Relaxed surfaces of GaCr2Te4 (Fd-3m)

Miller indices refer to the conventional cell with roughly a = 11.5 Å. A slab's termination, or an adsorbate's site, needn't be the most stable one. Unless it was free, the lattice is the bulk crystal's, which may come from another functional.

A (111) slab (8 Cr, 4 Ga and 16 Te atoms, net moment 25.9 μB), relaxed in r2SCAN with the first 11 atoms held:
28
Lattice="8.1626 0 0 -4.0813 7.069 0 0 0 26.7763" pbc="T T F"
Te 2.041 3.534 11.933
Te 4.249 0.097 12.07
Te 7.995 0.097 12.07
Te 6.122 3.341 12.07
Ga -2.041 5.891 12.972
Cr 6.122 1.178 13.805
Ga 2.041 3.534 14.638
Te -0.168 2.26 15.539
Te 4.249 2.26 15.539
Te 2.041 6.084 15.539
Te -2.041 5.891 15.676
Ga -2.041 5.891 7.246
Cr 2.041 3.534 7.743
Te 2.041 1.207 8.958
Te 6.122 1.178 9.034
Te 0.025 4.698 8.958
Te 4.056 4.698 8.958
Cr -0.014 2.348 10.462
Cr 4.096 2.348 10.462
Cr 2.041 5.907 10.462
Cr 4.089 0.004 17.149
Cr 8.155 0.004 17.149
Cr 6.122 3.526 17.149
Te 6.122 1.178 18.548
Ga 2.041 3.534 18.467
Te 2.041 0.988 18.754
Te -0.165 4.808 18.754
Te 4.246 4.808 18.754

A (111) slab (16 Cr, 8 Ga and 32 Te atoms, net moment 52 μB), relaxed in r2SCAN:
56
Lattice="8.1626 0 0 0 14.138 0 0 0 27.6094" pbc="T T F"
Cr 6.122 3.634 7.547
Te 0.195 11.652 8.751
Te 3.886 11.652 8.751
Te 2.041 8.4 8.883
Te 6.122 1.308 9.005
Te 6.122 8.196 9.049
Te 2.041 1.201 9.118
Te 4.171 4.636 9.111
Te 8.073 4.636 9.111
Ga 6.122 12.827 9.118
Ga 2.041 6.038 9.993
Cr 4.092 9.427 10.422
Cr 8.152 9.427 10.422
Cr 2.041 12.932 10.403
Cr 0.002 2.323 10.607
Cr 4.08 2.323 10.607
Cr 6.122 5.91 10.62
Te 2.041 10.594 11.905
Te 6.122 10.485 12.007
Te 4.319 7.3 12.14
Te 7.925 7.3 12.14
Te 0.158 14.132 12.06
Te 3.923 14.132 12.06
Te 2.041 3.19 12.183
Te 6.122 3.525 12.171
Ga 2.041 5.899 12.648
Ga 6.122 12.942 13.042
Cr 2.041 0.992 13.794
Cr 6.122 8.434 13.815
Ga 2.041 10.621 14.567
Ga 6.122 3.527 14.961
Te 2.041 5.9 15.439
Te 6.122 6.236 15.426
Te 0.238 2.126 15.47
Te 3.843 2.126 15.47
Te 4.24 9.432 15.549
Te 8.004 9.432 15.549
Te 2.041 13.078 15.602
Te 6.122 12.969 15.704
Cr 2.041 3.516 16.99
Cr 4.083 7.102 17.003
Cr 8.161 7.102 17.003
Cr 6.122 10.631 17.206
Cr 0.011 14.136 17.187
Cr 4.07 14.136 17.187
Ga 6.122 3.387 17.616
Te 0.09 4.789 18.499
Te 3.992 4.789 18.499
Te 6.122 8.224 18.491
Ga 2.041 10.736 18.492
Te 2.041 1.229 18.56
Te 2.041 8.117 18.604
Te 6.122 1.025 18.726
Te 4.276 11.912 18.858
Te 7.968 11.912 18.858
Cr 2.041 5.791 20.063

A (100) slab (16 Cr, 8 Ga and 32 Te atoms, net moment 51.4 μB), relaxed in r2SCAN with the first 26 atoms held:
56
Lattice="8.1626 0 0 0 16.3251 0 0 0 25.8236" pbc="T T F"
Te 4.081 0.168 11.35
Te 4.081 3.914 11.35
Te 4.081 8.33 11.35
Te 4.081 12.076 11.35
Cr 2.041 2.041 11.469
Cr 6.122 2.041 11.469
Cr 2.041 10.203 11.469
Cr 6.122 10.203 11.469
Te 0 0.168 11.587
Te 0 3.914 11.587
Te 0 8.33 11.587
Te 0 12.076 11.587
Ga 4.081 6.122 12.912
Ga 4.081 14.284 12.912
Te 1.873 2.041 14.236
Te 6.289 2.041 14.236
Te 1.873 10.203 14.236
Te 6.289 10.203 14.236
Cr 0 0 14.355
Cr 0 4.081 14.355
Cr 0 8.163 14.355
Cr 0 12.244 14.355
Te 1.873 6.122 14.473
Te 6.289 6.122 14.473
Te 1.873 14.284 14.473
Te 6.289 14.284 14.473
Ga 0 2.041 6.863
Te 2.21 6.139 8.351
Te 5.953 6.139 8.351
Te 2.21 14.268 8.351
Te 5.953 14.268 8.351
Te 2.237 2.041 8.688
Te 5.926 2.041 8.688
Cr 4.081 4.133 8.681
Cr 4.081 8.183 8.725
Te 2.241 10.203 8.71
Te 5.922 10.203 8.71
Cr 4.081 12.224 8.725
Cr 4.081 16.273 8.681
Ga 0 6.131 9.889
Ga 0 14.275 9.889
Ga 4.081 2.041 15.938
Ga 4.081 10.203 15.926
Te 0 4.266 17.139
Cr 2.056 6.127 17.118
Cr 6.106 6.127 17.118
Te 0 7.945 17.115
Te 0 12.462 17.115
Cr 2.056 14.279 17.118
Cr 6.106 14.279 17.118
Te 0 16.14 17.139
Te 4.081 4.238 17.485
Te 4.081 7.979 17.453
Te 4.081 12.428 17.453
Te 4.081 16.169 17.485
Ga 0 2.041 18.972

A (311) slab (12 Cr, 6 Ga and 24 Te atoms, net moment 37.9 μB), relaxed in r2SCAN with the first 22 atoms held:
42
Lattice="8.1626 0 0 -4.0813 13.5361 0 0 0 25.6274" pbc="T T F"
Te 0.168 1.281 10.549
Te 3.914 1.281 10.549
Te -2.041 8.201 10.621
Te 2.041 8.1 10.835
Ga 6.122 5.537 11.091
Cr 2.041 3.076 11.526
Cr 0 9.844 11.526
Cr 4.081 9.844 11.526
Ga 6.122 0.615 11.961
Te -2.041 11.589 12.218
Te 2.041 11.488 12.432
Te 0.168 4.872 12.504
Te 3.914 4.872 12.504
Cr 2.041 6.768 13.267
Te 0.168 8.664 14.03
Te 3.914 8.664 14.03
Te 2.041 2.048 14.101
Te 6.122 1.947 14.315
Ga -2.041 12.921 14.572
Cr 0 3.692 15.007
Cr 4.081 3.692 15.007
Cr 2.041 10.46 15.007
Te 6.122 0.99 7.124
Te 2.041 0.88 7.397
Cr -0.002 2.536 8.203
Cr 4.083 2.536 8.203
Ga 2.041 7.019 8.173
Ga 2.041 12.382 8.575
Te 6.122 4.36 8.702
Te 2.041 4.209 8.974
Te -0.141 11.07 8.985
Te 4.223 11.07 8.985
Cr -2.041 12.947 9.76
Te 2.041 5.404 15.674
Te 6.122 5.436 15.747
Ga -2.041 8.477 15.952
Te 0.129 12.193 16.056
Te 3.952 12.193 16.056
Cr 6.122 0.584 16.567
Te -0.056 2.323 17.46
Te 4.137 2.323 17.46
Cr 6.122 3.916 17.86

A (211) slab (20 Cr, 10 Ga and 40 Te atoms, net moment 63.8 μB), relaxed in r2SCAN with the first 36 atoms held:
70
Lattice="8.1626 0 0 0 19.9941 0 0 0 28.418" pbc="T T F"
Te 2.041 4.93 11.659
Cr 6.122 0 11.853
Te 6.122 4.793 11.853
Ga 6.122 7.498 11.853
Cr 2.041 9.997 11.853
Ga 6.122 12.496 11.853
Te 6.122 15.201 11.853
Te 2.041 15.064 12.046
Te 4.249 1.735 12.934
Te 7.995 1.735 12.934
Cr 0 16.662 13.031
Cr 4.081 16.662 13.031
Te 0.168 11.595 13.128
Te 3.914 11.595 13.128
Te 6.122 18.26 14.016
Ga 2.041 0.833 14.209
Cr 6.122 3.332 14.209
Ga 2.041 5.832 14.209
Te 2.041 8.536 14.209
Cr 2.041 13.329 14.209
Te 2.041 18.123 14.209
Te 6.122 8.399 14.402
Te 0.168 15.064 15.29
Te 3.914 15.064 15.29
Cr 0 9.997 15.387
Cr 4.081 9.997 15.387
Te 4.249 4.93 15.484
Te 7.995 4.93 15.484
Te 2.041 11.595 16.372
Te 6.122 1.871 16.565
Cr 6.122 6.665 16.565
Te 6.122 11.458 16.565
Ga 6.122 14.162 16.565
Cr 2.041 16.662 16.565
Ga 6.122 19.161 16.565
Te 2.041 1.735 16.759
Cr 2.041 3.692 7.78
Te 0.041 5.152 8.495
Te 4.041 5.152 8.495
Ga 2.041 18.955 8.805
Te 2.041 1.813 9.587
Te 6.122 1.766 9.723
Cr 2.041 6.681 9.686
Cr 6.122 16.992 9.92
Te 0.138 8.482 10.521
Te 3.943 8.482 10.521
Cr 4.094 3.367 10.656
Cr 8.15 3.367 10.656
Te 4.091 18.393 10.833
Te 8.153 18.393 10.833
Te 4.242 8.397 17.659
Te 8.002 8.397 17.659
Te 0.205 18.335 17.73
Te 3.876 18.335 17.73
Cr 4.095 3.33 17.76
Cr 8.149 3.33 17.76
Ga 2.041 7.071 17.766
Te 6.122 4.922 18.678
Cr 2.041 0.008 18.935
Te 2.041 4.785 18.944
Te 2.041 15.135 18.878
Te 6.122 14.98 19.087
Ga 2.041 12.227 19.182
Cr 0.003 16.693 19.853
Cr 4.079 16.693 19.853
Te 0.144 1.705 20.035
Te 3.937 1.705 20.035
Ga 6.122 0.36 20.229
Te 2.041 18.144 20.979
Te 6.122 17.98 21.219
